Relaxed point defects in Ca2GaGeN (P21/m)

Each is one defect in a periodic cell, named by the atoms that it adds and removes. Nearby atoms may have rearranged, and its site needn't be the most stable one. Unless it was free, the lattice is the bulk crystal's, which may come from another functional.

One interstitial Ga atom (Ca20Ga11Ge10N10, charge +1), loosely relaxed in r2SCAN:
51
Lattice="-4.093 -3.9088 -7.7731 6.6442 -7.8177 0.0076 -2.5512 -7.8177 7.7654" pbc="T T T"
N -3.402 -4.837 -6.433
Ga -1.563 -8.696 -5.942
Ga -1.58 -4.889 -5.939
Ge -0.413 -10.749 -5.427
Ge -0.241 -6.804 -5.391
Ca 2.808 -10.739 -4.871
Ca -3.851 -6.755 -4.892
Ca -0.216 -8.791 -2.962
Ca -0.241 -12.738 -2.91
Ca -0.239 -4.866 -2.903
Ge 2.825 -12.692 -2.369
Ge -3.788 -8.778 -2.302
Ge 2.811 -8.789 -2.311
Ga -2.469 -10.793 -2.03
Ga -2.457 -6.805 -2.004
Ga 4.128 -10.75 -1.911
N -0.707 -10.799 -1.354
N -0.706 -14.657 -1.314
N -0.691 -6.831 -1.346
N -0.75 -2.927 -1.279
Ca 1.391 -14.688 -0.284
Ca 1.346 -10.766 -0.266
Ca -5.275 -10.746 -0.27
Ca 1.346 -2.884 -0.286
Ca 1.349 -6.816 -0.239
Ca -1.441 -8.809 0.014
Ca -1.37 -4.854 0.223
Ca -1.357 -16.604 0.264
Ca -1.346 -12.724 0.257
Ca 5.202 -8.789 0.34
N 0.725 -16.627 1.336
N 0.743 -12.817 1.294
N 0.705 -4.748 1.304
N 0.493 -8.835 1.441
Ga 2.583 -12.76 1.767
Ga -4.114 -8.812 1.89
Ga 2.321 -8.804 2.016
Ge -2.768 -10.755 2.34
Ge -2.727 -6.873 2.316
Ge 3.72 -10.748 2.405
Ca 0.299 -14.728 2.896
Ga -0.994 -8.828 2.859
Ca 0.363 -6.422 2.937
Ca 0.441 -11.167 2.971
Ca 3.816 -12.724 4.886
Ca -2.929 -8.781 5.011
Ge 0.209 -8.815 5.385
Ge 0.27 -12.715 5.519
Ga 1.569 -14.655 5.933
Ga 1.606 -10.746 5.861
N 3.36 -14.647 6.51

N in place of one Ge atom (Ca20Ga10Ge9N11, charge +1), loosely relaxed in r2SCAN:
50
Lattice="-4.093 -3.9088 -7.7731 6.6442 -7.8177 0.0076 -2.5512 -7.8177 7.7654" pbc="T T T"
N -3.33 -4.779 -6.452
Ga -1.62 -8.711 -5.824
Ge -0.344 -10.731 -5.416
Ge -0.276 -6.709 -5.393
Ca 2.719 -10.739 -4.865
Ca -3.798 -6.76 -4.884
Ca -0.203 -12.722 -2.896
Ca -0.222 -8.786 -2.883
Ca -0.241 -4.911 -2.841
Ge 2.887 -12.696 -2.355
Ge -3.762 -8.798 -2.369
Ge 2.861 -8.801 -2.36
Ga -2.45 -10.771 -1.987
Ga 4.185 -10.74 -1.904
Ga -2.453 -6.845 -1.932
N -0.652 -2.91 -1.362
N -0.676 -14.675 -1.31
N -0.7 -10.781 -1.284
N -0.677 -6.847 -1.29
Ca -5.266 -10.743 -0.296
Ca 1.413 -14.71 -0.239
Ca 1.39 -10.762 -0.235
Ca 1.398 -6.835 -0.229
Ca 1.412 -2.879 -0.249
Ca -1.359 -16.617 0.239
Ca -1.373 -12.755 0.2
Ca -1.4 -8.82 0.224
Ca 5.285 -8.767 0.271
Ca -1.369 -4.881 0.271
N 0.741 -16.705 1.32
N 0.668 -12.709 1.326
N 0.642 -8.835 1.334
N 0.703 -4.834 1.312
Ga -4.083 -12.456 1.938
Ga -4.11 -9.017 1.941
Ga 2.438 -12.747 1.979
Ga 2.411 -8.823 1.99
N -3.209 -10.73 2.112
Ge -2.855 -6.952 2.344
Ge 3.799 -10.774 2.36
Ca 0.27 -14.715 2.888
Ca 0.14 -10.775 2.871
Ca 0.233 -6.811 2.897
Ca 3.89 -12.725 4.869
Ca -2.81 -8.778 4.884
Ge 0.299 -12.697 5.375
Ge 0.31 -8.816 5.367
Ga 1.615 -14.652 5.814
Ga 1.651 -10.768 5.778
N 3.394 -14.659 6.445

N in place of one Ca atom (Ca19Ga10Ge10N11, charge +1, atomic moments summing to 1.3 μB), loosely relaxed in r2SCAN:
50
Lattice="-4.093 -3.9088 -7.7731 6.6442 -7.8177 0.0076 -2.5512 -7.8177 7.7654" pbc="T T T"
N -3.42 -5.305 -6.751
N -3.668 -4.306 -6.038
Ga -1.669 -8.743 -5.799
Ge -0.28 -10.708 -5.4
Ge -0.58 -6.548 -5.362
Ca -3.919 -6.997 -4.915
Ga -2.25 -4.332 -4.624
Ca -0.154 -12.663 -2.94
Ca -0.137 -8.834 -2.939
Ca -0.034 -4.935 -2.821
Ge 2.942 -12.696 -2.522
Ge 2.943 -8.758 -2.536
Ge -3.755 -8.776 -2.386
Ga 4.266 -10.706 -2.062
Ga -2.418 -10.727 -2.004
Ga -2.346 -6.851 -2.038
N -0.648 -10.729 -1.35
N -0.631 -14.604 -1.347
N -0.613 -6.864 -1.332
N -0.655 -2.975 -1.344
Ca 1.449 -14.616 -0.277
Ca 1.407 -10.72 -0.261
Ca 1.463 -3.055 -0.339
Ca 1.431 -6.863 -0.236
Ca -5.241 -10.637 -0.049
Ca -1.385 -12.68 0.184
Ca -1.403 -8.771 0.212
Ca 5.144 -8.749 0.194
Ca -1.375 -4.884 0.207
Ca -1.353 -16.612 0.315
N 0.74 -16.31 1.188
N 0.703 -12.63 1.274
N 0.663 -8.818 1.287
N 0.666 -4.924 1.299
Ga 2.449 -12.695 1.964
Ga 2.413 -8.757 1.97
Ga -4.42 -8.808 2.249
Ge 3.805 -10.721 2.334
Ge -2.9 -10.78 2.353
Ge -2.857 -6.849 2.426
Ca 0.141 -14.541 2.83
Ca 0.224 -10.724 2.889
Ca 0.207 -6.853 2.884
Ca 3.902 -12.689 4.939
Ca -2.686 -8.758 4.948
Ge 0.413 -12.695 5.362
Ge 0.322 -8.77 5.426
Ga 1.707 -14.648 5.819
Ga 1.698 -10.71 5.796
N 3.463 -14.641 6.524

N in place of one Ca atom (Ca19Ga10Ge10N11, charge +3), loosely relaxed in r2SCAN:
50
Lattice="-4.093 -3.9088 -7.7731 6.6442 -7.8177 0.0076 -2.5512 -7.8177 7.7654" pbc="T T T"
N -3.397 -4.861 -6.373
Ga -1.601 -8.821 -5.777
Ga -1.614 -4.84 -5.804
Ge -0.214 -10.806 -5.437
Ge -0.291 -6.814 -5.363
Ca -3.825 -6.872 -4.867
Ca 2.78 -10.792 -4.819
Ca -0.162 -4.947 -2.869
Ca -0.225 -12.608 -2.817
Ca -0.187 -8.909 -2.828
Ge -3.897 -8.755 -2.389
Ge 2.897 -8.85 -2.317
Ge 2.827 -12.702 -2.147
Ga -2.559 -10.732 -2.011
Ga 4.262 -10.747 -1.928
Ga -2.441 -6.925 -1.82
N -0.817 -10.754 -1.388
N -0.726 -14.636 -1.3
N -0.661 -6.913 -1.259
N -0.633 -2.959 -1.28
Ca 1.341 -14.796 -0.324
Ca -5.251 -10.735 -0.235
Ca 1.419 -6.871 -0.189
Ca 1.44 -2.941 -0.209
Ga 2.397 -11.335 0.081
Ca -1.408 -12.628 0.16
Ca -1.186 -9 0.214
Ca -1.264 -4.887 0.188
Ca -1.41 -16.603 0.263
Ca 5.296 -8.799 0.284
N 0.815 -12.194 0.933
N 0.727 -16.596 1.363
N 0.728 -4.892 1.367
N 0.664 -8.626 1.526
N 1.213 -13.284 1.621
Ga 2.446 -8.833 1.947
Ge 3.049 -13.624 2.126
Ga -4.199 -8.761 2.069
Ge 3.793 -10.958 2.248
Ge -2.768 -10.677 2.408
Ca 0.354 -10.71 2.87
Ca 0.252 -6.798 2.944
Ca 0.112 -14.815 3.068
Ca 3.767 -12.637 4.946
Ca -2.763 -8.863 4.961
Ge 0.299 -12.711 5.443
Ge 0.236 -8.791 5.397
Ga 1.666 -14.665 5.827
Ga 1.59 -10.721 5.842
N 3.431 -14.662 6.452

N in place of one Ca atom (Ca19Ga10Ge10N11, charge -1), loosely relaxed in r2SCAN:
50
Lattice="-4.093 -3.9088 -7.7731 6.6442 -7.8177 0.0076 -2.5512 -7.8177 7.7654" pbc="T T T"
N -3.292 -5.122 -6.59
Ga -1.669 -8.839 -5.776
Ga -1.677 -4.859 -5.733
Ge -0.349 -10.809 -5.412
Ge -0.28 -6.842 -5.396
Ca -3.87 -6.863 -4.922
Ca -0.176 -12.695 -2.964
Ca -0.167 -8.855 -2.948
Ca -0.18 -4.899 -2.894
Ge 2.923 -12.716 -2.436
Ge -3.765 -8.811 -2.43
Ge 2.929 -8.821 -2.323
Ga -2.456 -10.764 -2.001
Ga -2.403 -6.866 -2.017
Ga 4.234 -10.814 -1.872
N -0.663 -14.591 -1.423
N -0.678 -10.763 -1.348
N -0.638 -6.893 -1.328
N -0.628 -2.997 -1.308
Ca 1.455 -14.569 -0.38
Ca 1.45 -2.976 -0.255
Ca 1.376 -10.788 -0.247
Ca 1.404 -6.863 -0.228
Ca -5.292 -10.582 0.087
Ca -1.368 -12.747 0.177
Ca -1.42 -8.827 0.186
Ca -1.367 -4.951 0.224
Ca -1.409 -16.598 0.319
Ca 5.348 -8.753 0.37
N 0.84 -16.152 0.981
N 0.685 -12.613 1.298
N 0.645 -8.878 1.269
N 0.666 -4.945 1.311
N 0.294 -17.051 1.888
Ga 2.461 -12.793 1.933
Ga 2.402 -8.846 1.958
Ge 3.809 -10.813 2.347
Ge -3.057 -7.101 2.334
Ge -2.936 -10.589 2.435
Ca 0.272 -14.719 2.8
Ca 0.199 -10.785 2.883
Ca 0.195 -6.911 2.869
Ga 1.491 -17.57 3.279
Ca 3.89 -12.725 4.949
Ca -2.686 -8.777 5.012
Ge 0.336 -12.746 5.377
Ge 0.327 -8.806 5.392
Ga 1.655 -10.758 5.746
Ga 1.699 -14.649 5.868
N 3.458 -14.639 6.541

N in place of one Ca atom (Ca19Ga10Ge10N11, charge -3), loosely relaxed in r2SCAN:
50
Lattice="-4.093 -3.9088 -7.7731 6.6442 -7.8177 0.0076 -2.5512 -7.8177 7.7654" pbc="T T T"
N -3.34 -5.17 -6.594
Ga -1.691 -8.867 -5.769
Ga -1.698 -4.951 -5.748
Ge -0.384 -10.82 -5.36
Ge -0.315 -6.91 -5.398
Ca -3.878 -6.872 -4.908
Ca -0.203 -12.707 -2.952
Ca -0.173 -8.857 -2.911
Ca -0.224 -4.922 -2.916
Ge 2.901 -12.716 -2.443
Ge -3.769 -8.82 -2.406
Ge 2.854 -8.797 -2.208
Ga -2.481 -10.779 -1.96
Ga 4.189 -10.763 -2.006
Ga -2.448 -6.865 -1.984
N -0.681 -14.566 -1.44
N -0.698 -10.777 -1.321
N -0.673 -6.894 -1.321
N -0.678 -3.002 -1.344
Ca 1.45 -14.535 -0.39
Ca 1.406 -3.011 -0.261
Ca 1.379 -10.776 -0.24
Ca 1.359 -6.881 -0.219
Ca -5.351 -10.686 0.106
Ca -1.362 -12.757 0.222
Ca -1.413 -4.933 0.203
Ca -1.468 -8.842 0.255
Ca -1.376 -16.664 0.42
Ca 5.277 -8.811 0.381
N 0.805 -16.15 0.853
N 0.706 -12.633 1.298
N 0.609 -8.861 1.312
N 0.629 -4.959 1.313
N 0.471 -17.045 1.936
Ga 2.402 -8.837 1.933
Ga 2.466 -12.758 1.985
Ge -2.785 -10.87 2.296
Ge 3.786 -10.796 2.348
Ga -4.322 -9.056 2.46
Ge -2.955 -6.947 2.483
Ca 0.286 -14.793 2.822
Ca 0.214 -10.801 2.883
Ca 0.179 -6.897 2.902
Ca 3.849 -12.737 5.015
Ca -2.732 -8.762 5.046
Ge 0.331 -12.746 5.411
Ge 0.276 -8.809 5.414
Ga 1.617 -10.754 5.806
Ga 1.609 -14.69 6.001
N 3.411 -14.677 6.585

N in place of one Ca atom (Ca19Ga10Ge10N11, charge +2, atomic moments summing to 0.6 μB), loosely relaxed in r2SCAN:
50
Lattice="-4.093 -3.9088 -7.7731 6.6442 -7.8177 0.0076 -2.5512 -7.8177 7.7654" pbc="T T T"
N -3.398 -4.858 -6.369
Ga -1.597 -8.82 -5.774
Ga -1.614 -4.833 -5.799
Ge -0.207 -10.812 -5.427
Ge -0.282 -6.811 -5.37
Ca -3.841 -6.873 -4.863
Ca 2.825 -10.751 -4.817
Ca -0.175 -4.94 -2.862
Ca -0.224 -12.597 -2.808
Ca -0.202 -8.91 -2.817
Ge -3.889 -8.76 -2.376
Ge 2.878 -12.711 -2.249
Ge 2.851 -8.863 -2.21
Ga 4.269 -10.753 -1.966
Ga -2.584 -10.739 -1.987
Ga -2.446 -6.922 -1.827
N -0.827 -10.757 -1.39
N -0.722 -14.635 -1.305
N -0.66 -6.914 -1.258
N -0.631 -2.958 -1.287
Ca 1.348 -14.717 -0.316
Ca -5.245 -10.721 -0.229
Ca 1.415 -6.873 -0.185
Ca 1.432 -2.938 -0.206
Ga 2.417 -11.357 0.018
Ca -1.407 -12.628 0.164
Ca -1.189 -8.994 0.213
Ca -1.281 -4.902 0.201
Ca -1.392 -16.582 0.273
Ca 5.293 -8.816 0.281
N 0.823 -12.194 0.85
N 0.742 -16.581 1.371
N 0.729 -4.892 1.37
N 0.66 -8.617 1.537
N 1.14 -13.262 1.646
Ga 2.439 -8.845 1.962
Ga -4.137 -8.67 1.993
Ge 3.031 -13.692 2.138
Ge 3.773 -11.004 2.248
Ge -2.777 -10.655 2.405
Ca 0.368 -10.765 2.835
Ca 0.251 -6.798 2.958
Ca 0.143 -14.817 3.09
Ca 3.758 -12.672 4.955
Ca -2.767 -8.841 4.956
Ge 0.232 -8.806 5.397
Ge 0.307 -12.72 5.458
Ga 1.593 -10.726 5.825
Ga 1.649 -14.68 5.874
N 3.433 -14.673 6.479

N in place of one Ca atom (Ca19Ga10Ge10N11, charge -2, atomic moments summing to 0.6 μB), loosely relaxed in r2SCAN:
50
Lattice="-4.093 -3.9088 -7.7731 6.6442 -7.8177 0.0076 -2.5512 -7.8177 7.7654" pbc="T T T"
N -3.312 -5.146 -6.597
Ga -1.69 -8.878 -5.774
Ga -1.683 -4.945 -5.707
Ge -0.361 -10.82 -5.385
Ge -0.314 -6.924 -5.409
Ca -3.89 -6.875 -4.906
Ca -0.197 -12.692 -2.973
Ca -0.173 -8.857 -2.922
Ca -0.179 -4.949 -2.901
Ge 2.924 -12.723 -2.442
Ge -3.792 -8.815 -2.37
Ge 2.927 -8.818 -2.423
Ga -2.464 -10.76 -1.972
Ga 4.247 -10.785 -2.04
Ga -2.431 -6.871 -1.969
N -0.671 -14.536 -1.444
N -0.683 -10.762 -1.326
N -0.653 -6.907 -1.317
N -0.657 -3.009 -1.308
Ca 1.439 -14.49 -0.418
Ca 1.39 -10.776 -0.24
Ca 1.377 -6.892 -0.214
Ca 1.432 -3.012 -0.242
Ca -5.3 -10.744 0.073
Ca -1.382 -12.723 0.212
Ca -1.403 -4.918 0.21
Ca -1.465 -16.699 0.305
Ca -1.466 -8.84 0.255
Ca 5.302 -8.821 0.37
N 0.675 -16.103 0.851
N 0.689 -12.63 1.313
N 0.626 -8.864 1.291
N 0.628 -4.967 1.329
N 0.486 -17.05 1.783
Ga 2.469 -12.771 2.003
Ga 2.402 -8.838 1.953
Ge 3.78 -10.792 2.325
Ge -2.858 -10.806 2.422
Ge -3.071 -7.035 2.5
Ca 0.27 -14.652 2.802
Ca 0.194 -10.785 2.889
Ca 0.156 -6.888 2.897
Ga 2.058 -16.984 2.95
Ca 3.872 -12.734 4.971
Ca -2.64 -8.773 5.074
Ge 0.354 -12.752 5.423
Ge 0.315 -8.8 5.416
Ga 1.639 -10.747 5.784
Ga 1.662 -14.705 5.918
N 3.436 -14.682 6.578

N in place of one Ga atom (Ca20Ga9Ge10N11, charge +2), loosely relaxed in r2SCAN:
50
Lattice="-4.093 -3.9088 -7.7731 6.6442 -7.8177 0.0076 -2.5512 -7.8177 7.7654" pbc="T T T"
N -3.429 -4.941 -6.499
Ga -1.644 -8.78 -5.855
Ga -1.654 -4.905 -5.834
Ge -0.335 -10.742 -5.417
Ge -0.315 -6.857 -5.405
Ca 2.798 -10.733 -4.935
Ca -3.855 -6.87 -4.923
Ca -0.236 -4.97 -2.969
Ca -0.246 -12.685 -2.901
Ca -0.223 -8.845 -2.901
Ge -3.799 -8.711 -2.388
Ge 3.197 -12.371 -2.27
Ge 3.165 -9.155 -2.241
Ga -2.474 -10.728 -1.968
Ga -2.39 -6.79 -1.966
N 4.404 -10.763 -1.797
N -0.981 -2.938 -1.404
N -0.68 -14.64 -1.331
N -0.699 -10.764 -1.343
N -0.621 -6.899 -1.333
Ca -5.251 -10.751 -0.274
Ca 1.316 -2.929 -0.287
Ca 1.38 -14.674 -0.225
Ca 1.345 -10.749 -0.2
Ca 1.395 -6.824 -0.21
Ca -1.388 -16.618 0.241
Ca -1.403 -12.704 0.245
Ca -1.392 -8.792 0.244
Ca 5.208 -8.765 0.294
Ca -1.432 -4.928 0.276
N 0.673 -16.593 1.323
N 0.689 -12.694 1.3
N 0.673 -8.799 1.32
N 0.673 -4.852 1.254
Ga 2.463 -12.682 1.949
Ga -4.191 -8.799 1.943
Ga 2.45 -8.803 1.949
Ge -2.872 -6.837 2.344
Ge -2.89 -10.761 2.371
Ge 3.804 -10.74 2.373
Ca 0.25 -14.619 2.848
Ca 0.198 -10.742 2.9
Ca 0.219 -6.845 2.889
Ca -2.815 -8.745 4.804
Ca 3.869 -12.707 4.872
Ge 0.273 -12.77 5.417
Ge 0.268 -8.806 5.422
Ga 1.651 -14.736 5.847
Ga 1.636 -10.767 5.823
N 3.422 -14.639 6.466

N in place of one Ga atom (Ca20Ga9Ge10N11, charge -2), relaxed in r2SCAN:
50
Lattice="-4.093 -3.9088 -7.7731 6.6442 -7.8177 0.0076 -2.5512 -7.8177 7.7654" pbc="T T T"
N -3.367 -4.907 -6.434
Ga -1.602 -8.805 -5.779
Ga -1.61 -4.895 -5.755
Ge -0.263 -10.759 -5.421
Ge -0.262 -6.846 -5.388
Ca -3.843 -6.829 -4.86
Ca 2.79 -10.768 -4.779
Ca -0.214 -12.666 -2.886
Ca -0.189 -8.816 -2.872
Ca -0.235 -4.728 -2.809
Ge 2.755 -12.683 -2.384
N 2.469 -10.756 -2.449
Ge 2.755 -8.835 -2.392
Ge -3.787 -8.712 -2.348
Ga -2.485 -10.715 -1.913
Ga -2.387 -6.725 -1.92
N -0.682 -14.677 -1.296
N -0.724 -10.747 -1.261
N -0.637 -6.848 -1.276
N -0.49 -2.956 -1.244
Ca 1.449 -10.756 -0.332
Ca 1.395 -14.649 -0.248
Ca -5.248 -10.778 -0.173
Ca 1.408 -6.831 -0.236
Ca 1.5 -2.941 -0.193
Ca 5.317 -8.966 0.193
Ca -1.334 -4.744 0.182
Ca -1.349 -16.654 0.267
Ca -1.37 -12.714 0.253
Ca -1.354 -8.765 0.254
N 0.725 -16.593 1.302
N 0.694 -12.737 1.321
N 0.692 -8.768 1.354
N 0.714 -4.892 1.368
Ga 2.487 -12.732 1.921
Ga 2.49 -8.785 1.921
Ga -4.16 -8.782 1.979
Ge -2.823 -10.75 2.349
Ge 3.781 -10.759 2.357
Ge -2.807 -6.847 2.374
Ca 0.249 -14.675 2.905
Ca 0.291 -10.754 2.857
Ca 0.243 -6.827 2.891
Ca 3.878 -12.753 4.894
Ca -2.813 -9.002 4.96
Ge 0.363 -12.803 5.371
Ge 0.318 -8.806 5.404
Ga 1.656 -10.797 5.809
Ga 1.723 -14.805 5.86
N 3.492 -14.661 6.472

N in place of one Ga atom (Ca20Ga9Ge10N11, charge +1, atomic moments summing to 0.5 μB), loosely relaxed in r2SCAN:
50
Lattice="-4.093 -3.9088 -7.7731 6.6442 -7.8177 0.0076 -2.5512 -7.8177 7.7654" pbc="T T T"
N -3.422 -4.929 -6.508
Ga -1.629 -8.782 -5.856
Ga -1.644 -4.909 -5.851
Ge -0.315 -10.744 -5.407
Ge -0.292 -6.854 -5.42
Ca 2.814 -10.74 -4.925
Ca -3.837 -6.856 -4.923
Ca -0.283 -4.938 -2.959
Ca -0.239 -12.678 -2.894
Ca -0.233 -8.827 -2.9
Ge -3.798 -8.712 -2.388
Ge 3.182 -12.379 -2.269
Ge 3.162 -9.139 -2.272
Ga -2.477 -10.727 -1.953
Ga -2.418 -6.763 -1.938
N 4.428 -10.761 -1.76
N -0.936 -2.94 -1.367
N -0.687 -14.639 -1.334
N -0.695 -10.757 -1.337
N -0.63 -6.893 -1.343
Ca -5.269 -10.761 -0.283
Ca 1.272 -2.933 -0.306
Ca 1.382 -14.662 -0.233
Ca 1.368 -10.744 -0.21
Ca 1.388 -6.826 -0.216
Ca -1.384 -16.622 0.241
Ca -1.39 -12.708 0.25
Ca -1.382 -8.788 0.247
Ca 5.197 -8.802 0.274
Ca -1.44 -4.889 0.263
N 0.686 -16.603 1.305
N 0.696 -12.694 1.309
N 0.685 -8.795 1.321
N 0.679 -4.858 1.272
Ga -4.176 -8.801 1.919
Ga 2.473 -12.689 1.95
Ga 2.457 -8.796 1.965
Ge -2.877 -10.766 2.345
Ge -2.858 -6.842 2.338
Ge 3.804 -10.74 2.389
Ca 0.266 -14.645 2.86
Ca 0.202 -10.747 2.898
Ca 0.219 -6.838 2.887
Ca -2.873 -8.788 4.814
Ca 3.849 -12.725 4.875
Ge 0.266 -12.766 5.418
Ge 0.263 -8.799 5.409
Ga 1.622 -10.766 5.828
Ga 1.622 -14.754 5.858
N 3.407 -14.647 6.458

N in place of one Ga atom (Ca20Ga9Ge10N11, charge -1, atomic moments summing to 0.5 μB), relaxed in r2SCAN:
50
Lattice="-4.093 -3.9088 -7.7731 6.6442 -7.8177 0.0076 -2.5512 -7.8177 7.7654" pbc="T T T"
N -3.381 -4.892 -6.407
Ga -1.609 -8.808 -5.77
Ga -1.616 -4.891 -5.749
Ge -0.272 -10.766 -5.433
Ge -0.283 -6.847 -5.372
Ca -3.858 -6.841 -4.877
Ca 2.765 -10.762 -4.84
Ca -0.228 -12.676 -2.888
Ca -0.183 -8.82 -2.873
Ca -0.215 -4.724 -2.799
Ge 2.751 -12.66 -2.386
N 2.537 -10.758 -2.421
Ge 2.767 -8.86 -2.373
Ge -3.774 -8.701 -2.359
Ga -2.352 -6.744 -1.954
Ga -2.475 -10.715 -1.928
N -0.678 -14.68 -1.296
N -0.718 -10.749 -1.274
N -0.63 -6.864 -1.264
N -0.479 -2.95 -1.246
Ca 1.402 -10.752 -0.278
Ca 1.387 -14.66 -0.237
Ca -5.232 -10.782 -0.194
Ca 1.412 -6.819 -0.229
Ca 1.504 -2.944 -0.184
Ca -1.382 -12.714 0.249
Ca 5.324 -8.976 0.19
Ca -1.322 -4.734 0.183
Ca -1.354 -16.65 0.261
Ca -1.365 -8.768 0.26
N 0.71 -16.601 1.321
N 0.691 -12.729 1.311
N 0.695 -8.782 1.336
N 0.711 -4.905 1.371
Ga 2.474 -12.723 1.937
Ga 2.484 -8.791 1.927
Ga -4.168 -8.786 1.979
Ge 3.779 -10.761 2.363
Ge -2.84 -10.749 2.353
Ge -2.828 -6.842 2.369
Ca 0.231 -14.665 2.896
Ca 0.27 -10.744 2.868
Ca 0.23 -6.835 2.894
Ca 3.906 -12.738 4.888
Ca -2.79 -9.002 4.959
Ge 0.362 -12.806 5.375
Ge 0.321 -8.806 5.405
Ga 1.754 -14.774 5.827
Ga 1.662 -10.797 5.807
N 3.501 -14.656 6.472

Ge in place of one N atom (Ca20Ga10Ge11N9, charge -1), relaxed in r2SCAN:
50
Lattice="-4.093 -3.9088 -7.7731 6.6442 -7.8177 0.0076 -2.5512 -7.8177 7.7654" pbc="T T T"
N -3.391 -4.792 -6.381
Ga -1.624 -4.826 -5.752
Ga -1.632 -8.854 -5.705
Ge -0.307 -6.859 -5.459
Ge -0.276 -10.771 -5.357
Ca 2.778 -10.697 -4.868
Ca -3.886 -6.817 -4.932
Ca -0.163 -5.173 -2.995
Ca -0.239 -12.714 -2.89
Ca -0.245 -8.837 -2.863
Ge 2.74 -12.787 -2.407
Ge -3.8 -8.824 -2.374
Ge 2.751 -8.71 -2.404
Ga 3.962 -10.759 -2.029
Ga -2.449 -10.761 -1.942
Ga -2.502 -6.863 -1.943
N -0.689 -14.659 -1.323
N -0.672 -10.758 -1.296
N -0.716 -6.947 -1.317
Ge -0.51 -2.94 -1.337
Ca 1.38 -14.651 -0.257
Ca -5.262 -10.779 -0.261
Ca 1.39 -10.748 -0.222
Ca 1.371 -6.833 -0.232
Ca 1.771 -2.959 -0.068
Ca -1.378 -16.601 0.212
Ca -1.39 -12.706 0.232
Ca -1.382 -8.821 0.244
Ca 5.251 -8.663 0.342
Ca -1.394 -5.024 0.338
N 0.673 -16.602 1.291
N 0.664 -12.701 1.307
N 0.682 -8.791 1.331
N 0.715 -4.976 1.39
Ga -4.185 -8.803 1.894
Ga 2.431 -12.688 1.958
Ga 2.447 -8.795 1.992
Ge -2.822 -10.718 2.313
Ge -2.888 -6.831 2.301
Ge 3.759 -10.753 2.367
Ca 0.239 -14.667 2.878
Ca 0.199 -10.744 2.911
Ca 0.234 -6.864 2.925
Ca -2.738 -8.559 4.733
Ca 3.872 -12.678 4.864
Ge 0.315 -12.705 5.346
Ge 0.335 -8.788 5.37
Ga 1.655 -10.754 5.744
Ga 1.625 -14.641 5.805
N 3.408 -14.563 6.427

Ge in place of one Ca atom (Ca19Ga10Ge11N10, charge -2), relaxed in r2SCAN:
50
Lattice="-4.093 -3.9088 -7.7731 6.6442 -7.8177 0.0076 -2.5512 -7.8177 7.7654" pbc="T T T"
N -3.31 -5.138 -6.655
Ga -1.614 -8.8 -5.83
Ga -1.668 -4.914 -5.791
Ge -0.246 -10.74 -5.483
Ge -0.275 -6.845 -5.397
Ca -3.833 -6.842 -4.919
Ge 2.461 -9.952 -4.822
Ca -0.225 -12.691 -2.938
Ca -0.213 -8.78 -2.917
Ca -0.268 -4.908 -2.923
Ge 2.814 -12.734 -2.343
Ge -3.819 -8.811 -2.333
Ge 2.778 -8.775 -2.264
Ga 4.134 -10.768 -2.011
Ga -2.488 -10.761 -1.935
Ga -2.5 -6.841 -1.903
N -0.717 -2.966 -1.395
N -0.684 -14.696 -1.289
N -0.696 -10.79 -1.334
N -0.698 -6.857 -1.325
Ca 1.39 -10.77 -0.287
Ca 1.372 -6.839 -0.259
Ca 1.404 -2.997 -0.309
Ca 1.401 -14.66 -0.221
Ca -5.311 -10.836 -0.065
Ca -1.377 -12.718 0.245
Ca -1.393 -8.823 0.238
Ca -1.382 -4.903 0.235
Ca -1.417 -16.578 0.279
Ca 5.299 -8.818 0.29
N 0.692 -12.71 1.319
N 0.673 -8.803 1.33
N 0.689 -4.919 1.301
N 0.642 -16.536 1.452
Ga 2.531 -8.806 1.755
Ga 2.511 -12.705 1.874
Ga -4.13 -8.832 1.946
Ge -2.812 -10.802 2.319
Ge 3.803 -10.764 2.38
Ge -2.854 -6.849 2.386
Ca 0.253 -14.567 2.932
Ca 0.284 -10.73 2.866
Ca 0.272 -6.869 2.873
Ca 3.868 -12.762 4.909
Ca -2.764 -8.835 4.885
Ge 0.314 -12.724 5.423
Ge 0.319 -8.811 5.379
Ga 1.653 -10.766 5.792
Ga 1.633 -14.682 5.88
N 3.425 -14.684 6.483

Ge in place of one Ca atom (Ca19Ga10Ge11N10, charge -1, atomic moments summing to 0.4 μB), loosely relaxed in r2SCAN:
50
Lattice="-4.093 -3.9088 -7.7731 6.6442 -7.8177 0.0076 -2.5512 -7.8177 7.7654" pbc="T T T"
N -3.319 -5.13 -6.665
Ga -1.622 -8.782 -5.832
Ga -1.689 -4.898 -5.781
Ge -0.26 -10.721 -5.474
Ge -0.296 -6.836 -5.378
Ge 2.537 -10.058 -4.86
Ca -3.844 -6.847 -4.915
Ca -0.22 -12.691 -2.913
Ca -0.228 -8.794 -2.905
Ca -0.252 -4.918 -2.92
Ge 2.817 -12.748 -2.34
Ge -3.821 -8.815 -2.322
Ge 2.814 -8.799 -2.348
Ga 4.15 -10.792 -2.024
Ga -2.481 -10.757 -1.922
Ga -2.489 -6.851 -1.907
N -0.713 -2.975 -1.391
N -0.684 -14.69 -1.286
N -0.687 -10.773 -1.322
N -0.692 -6.86 -1.317
Ca 1.395 -10.759 -0.277
Ca 1.382 -6.846 -0.256
Ca 1.402 -2.99 -0.311
Ca 1.394 -14.641 -0.233
Ca -5.302 -10.844 -0.103
Ca -1.381 -8.808 0.243
Ca -1.382 -4.905 0.23
Ca -1.421 -16.593 0.255
Ca -1.385 -12.717 0.251
Ca 5.296 -8.823 0.276
N 0.69 -12.705 1.319
N 0.7 -8.788 1.321
N 0.687 -4.923 1.305
N 0.623 -16.561 1.462
Ga 2.488 -12.694 1.914
Ga -4.143 -8.811 1.947
Ga 2.521 -8.8 1.85
Ge -2.835 -10.781 2.308
Ge 3.807 -10.758 2.371
Ge -2.861 -6.839 2.38
Ca 0.232 -14.571 2.928
Ca 0.269 -10.726 2.878
Ca 0.258 -6.849 2.882
Ca 3.878 -12.749 4.906
Ca -2.766 -8.834 4.888
Ge 0.32 -12.722 5.41
Ge 0.33 -8.807 5.379
Ga 1.638 -14.683 5.839
Ga 1.651 -10.764 5.799
N 3.415 -14.683 6.48
